Relaxed crystal structures

CuNiVO4 (P-1), relaxed in r2SCAN+U:
{"group": "P-1", "cell": {"a": 5.016, "b": 4.959, "c": 9.585, "alpha": 104.24, "beta": 89.96, "gamma": 120.34}, "sites": [["Cu", "1g", 0, 0.5, 0.5], ["Cu", "1h", 0.5, 0.5, 0.5], ["Ni", "2i", 0.334, 0.6663, 0], ["V", "2i", 0.0609, 0.1217, 0.1911], ["O", "2i", 0.123, 0.2452, 0.3852], ["O", "2i", 0.3592, 0.0797, 0.1262], ["O", "2i", 0.0389, 0.4006, 0.1252], ["O", "2i", 0.7165, 0.758, 0.128]]}

Cu2Ni2TeO6 (C2/m), relaxed in r2SCAN+U:
{"group": "C2/m", "cell": {"a": 5.243, "b": 9.159, "c": 5.975, "beta": 105.19}, "sites": [["Te", "2a", 0, 0, 0], ["Ni", "4g", 0, 0.337, 0], ["Cu", "4h", 0, 0.1586, 0.5], ["O", "4i", 0.3606, 0, 0.1725], ["O", "8j", 0.8987, 0.1599, 0.1815]]}

Cu2Ni3Mo2O10 (R-3m), relaxed in r2SCAN+U:
{"group": "R-3m", "cell": {"a": 5.987, "c": 24.358}, "sites": [["Ni", "9e", 0.5, 0, 0], ["Mo", "6c", 0, 0, 0.0762], ["Cu", "6c", 0, 0, 0.2215], ["O", "6c", 0, 0, 0.1485], ["O", "6c", 0, 0, 0.2953], ["O", "18h", 0.1604, 0.8396, 0.0496]]}

Cu2Ni4(TeO6)(TeO3)2 (P21212), relaxed in r2SCAN+U:
{"group": "P2_12_12", "cell": {"a": 11.508, "b": 5.187, "c": 8.953}, "sites": [["Te", "2a", 0, 0, 0.8803], ["Te", "4c", 0.1743, 0.4998, 0.3819], ["Ni", "2a", 0, 0, 0.2286], ["Ni", "2a", 0, 0, 0.5458], ["Ni", "2b", 0, 0.5, 0.0624], ["Ni", "2b", 0, 0.5, 0.7078], ["Cu", "4c", 0.2499, 0.3309, 0.9363], ["O", "4c", 0.0931, 0.3172, 0.8904], ["O", "4c", 0.0899, 0.843, 0.0462], ["O", "4c", 0.0876, 0.8361, 0.7275], ["O", "4c", 0.1026, 0.8291, 0.3856], ["O", "4c", 0.1003, 0.3352, 0.545], ["O", "4c", 0.099, 0.3326, 0.2213]]}

Cu2Ni3O2(TeO3)2 (R-3m), relaxed in r2SCAN+U:
{"group": "R-3m", "cell": {"a": 5.979, "c": 21.218}, "sites": [["Ni", "9e", 0.5, 0, 0], ["Te", "6c", 0, 0, 0.0915], ["Cu", "6c", 0, 0, 0.2035], ["O", "6c", 0, 0, 0.2877], ["O", "18h", 0.1646, 0.8354, 0.0567]]}

Cu2Ni4(TeO6)(TeO3)2 (P-1), relaxed in r2SCAN+U:
{"group": "P-1", "cell": {"a": 5.222, "b": 8.941, "c": 6.602, "alpha": 73.16, "beta": 64.64, "gamma": 90.65}, "sites": [["Te", "1a", 0, 0, 0], ["Te", "2i", 0.3123, 0.4162, 0.3537], ["Ni", "2i", -0.0026, 0.3409, -0.0001], ["Ni", "2i", 0.5022, 0.1781, -0.0153], ["Cu", "1b", 0, 0, 0.5], ["Cu", "1f", 0.5, 0, 0.5], ["O", "2i", 0.2014, 0.9649, 0.197], ["O", "2i", 0.7269, 0.1175, 0.1823], ["O", "2i", 0.7514, 0.8013, 0.1799], ["O", "2i", 0.72, 0.4541, 0.2073], ["O", "2i", 0.2275, 0.6127, 0.2065], ["O", "2i", 0.226, 0.2907, 0.1979]]}

Cu2Ni4(TeO6)(TeO3)2 (P-1), relaxed in r2SCAN+U:
{"group": "P-1", "cell": {"a": 5.183, "b": 8.972, "c": 6.288, "alpha": 65.68, "beta": 83.71, "gamma": 89.73}, "sites": [["Te", "1a", 0, 0, 0], ["Te", "2i", 0.4548, 0.3877, 0.348], ["Ni", "2i", -0.0041, 0.3438, -0.0109], ["Ni", "2i", 0.4948, 0.1807, -0.0145], ["Cu", "2i", 0.2409, 0.9389, 0.4982], ["O", "2i", 0.2922, 0.9501, 0.1903], ["O", "2i", 0.8051, 0.109, 0.1802], ["O", "2i", 0.8286, 0.7915, 0.1805], ["O", "2i", 0.8005, 0.4388, 0.1992], ["O", "2i", 0.3131, 0.5971, 0.2068], ["O", "2i", 0.2995, 0.2739, 0.1969]]}
